Relaxed point defects in CuAlSn2P4 (I-4)

Each is one defect in a periodic cell, named by the atoms that it adds and removes. Nearby atoms may have rearranged, and its site needn't be the most stable one. Unless it was free, the lattice is the bulk crystal's, which may come from another functional.

One Cu vacancy (Al8Cu7P32Sn16), relaxed in r2SCAN:
63
Lattice="-11.1991 0 0 0 -11.1991 0 16.7986 16.7986 11.2393" pbc="T T T"
Sn -8.431 -8.424 0.03
Cu -5.6 -5.6 0
Sn -2.768 -2.775 0.03
Cu -5.6 0 0.002
P -1.178 -1.297 1.308
P 1.178 1.297 1.308
P -6.834 -6.962 1.354
P -1.229 -6.972 1.355
P -4.365 -4.237 1.354
P 1.229 -4.227 1.355
P -6.843 -1.356 1.362
P -4.356 1.356 1.362
Sn -2.796 -5.604 2.803
Sn 2.796 -5.595 2.803
Al -5.604 -2.799 2.805
Al -0.031 -2.77 2.782
Sn -2.773 -0.03 2.789
Sn 2.773 0.03 2.789
Al -5.595 2.799 2.805
Al 0.031 2.77 2.782
P 1.439 -1.569 4.247
P -1.439 1.569 4.247
P -1.439 -4.028 4.254
P 4.157 -4.029 4.262
P -4.161 -1.57 4.256
P 4.161 1.57 4.256
P -4.157 4.029 4.262
P 1.439 4.028 4.254
Cu 2.794 -2.795 5.619
Sn 0 0 5.612
Sn 5.6 0 5.62
Cu -2.794 2.795 5.619
Cu 2.804 2.806 5.62
Sn 0 5.6 5.62
Sn 5.6 5.6 5.628
Cu 8.395 8.393 5.62
P 1.57 1.443 6.977
P 7.17 1.439 6.983
P 4.031 4.161 6.992
P 9.628 4.16 6.985
P 1.571 7.039 6.985
P 7.168 7.038 6.992
P 4.029 9.76 6.983
P 9.629 9.757 6.977
Sn 11.203 2.804 8.436
Sn 11.195 8.395 8.436
Al 2.801 11.204 8.434
Al 8.398 11.194 8.434
Sn 5.63 2.827 8.451
Al 2.829 5.63 8.457
Al 8.37 5.569 8.457
Sn 5.569 8.372 8.451
P 6.897 4.421 9.932
P 12.571 4.371 9.884
P 4.302 6.778 9.932
P 9.827 6.828 9.884
P 6.955 9.956 9.878
P 12.561 9.965 9.885
P 4.244 12.442 9.878
P 9.837 12.433 9.885
Sn 14.023 8.367 11.209
Cu 5.6 11.199 11.238
Sn 8.375 14.031 11.209
